Relaxed surfaces of HfTiCu (P4/nmm)

Miller indices refer to the conventional cell with roughly a = 3.1 Å, c = 10.7 Å. A slab's termination, or an adsorbate's site, needn't be the most stable one. Unless it was free, the lattice is the bulk crystal's, which may come from another functional.

A (001) slab (2 Cu, 2 Hf and 2 Ti atoms), relaxed in RPBE with the first 2 atoms held:
6
Lattice="3.1183 0 0 0 3.1183 0 0 0 24.3232" pbc="T T F"
Cu 2.339 2.339 10.833
Hf 0.78 0.78 12.74
Ti 2.339 2.339 7.589
Ti 0.78 0.78 9.304
Hf 2.339 2.339 14.912
Cu 0.78 0.78 16.637

A (001) slab with S added as an adsorbate (8 Cu, 8 Hf, 1 S and 8 Ti atoms), relaxed in RPBE with the first 12 atoms held:
25
Lattice="6.2366 0 0 0 6.2366 0 0 0 24.3232" pbc="T T F"
Cu 0.78 0.78 6.436
Cu 3.898 0.78 6.436
Cu 0.78 3.898 6.436
Cu 3.898 3.898 6.436
Hf 2.339 2.339 8.161
Hf 5.457 2.339 8.161
Hf 2.339 5.457 8.161
Hf 5.457 5.457 8.161
Hf 0.78 0.78 10.334
Hf 3.898 0.78 10.334
Hf 0.78 3.898 10.334
Hf 3.898 3.898 10.334
Cu 2.287 2.287 12.267
Cu 5.508 2.287 12.267
Cu 2.287 5.508 12.267
Cu 5.508 5.508 12.267
Ti 3.898 3.898 13.694
Ti 3.898 0.78 13.783
Ti 0.78 3.898 13.783
Ti 0.78 0.78 13.892
Ti 2.399 2.399 15.527
Ti 5.396 2.399 15.527
Ti 2.399 5.396 15.527
Ti 5.396 5.396 15.527
S 0.78 0.78 16.531
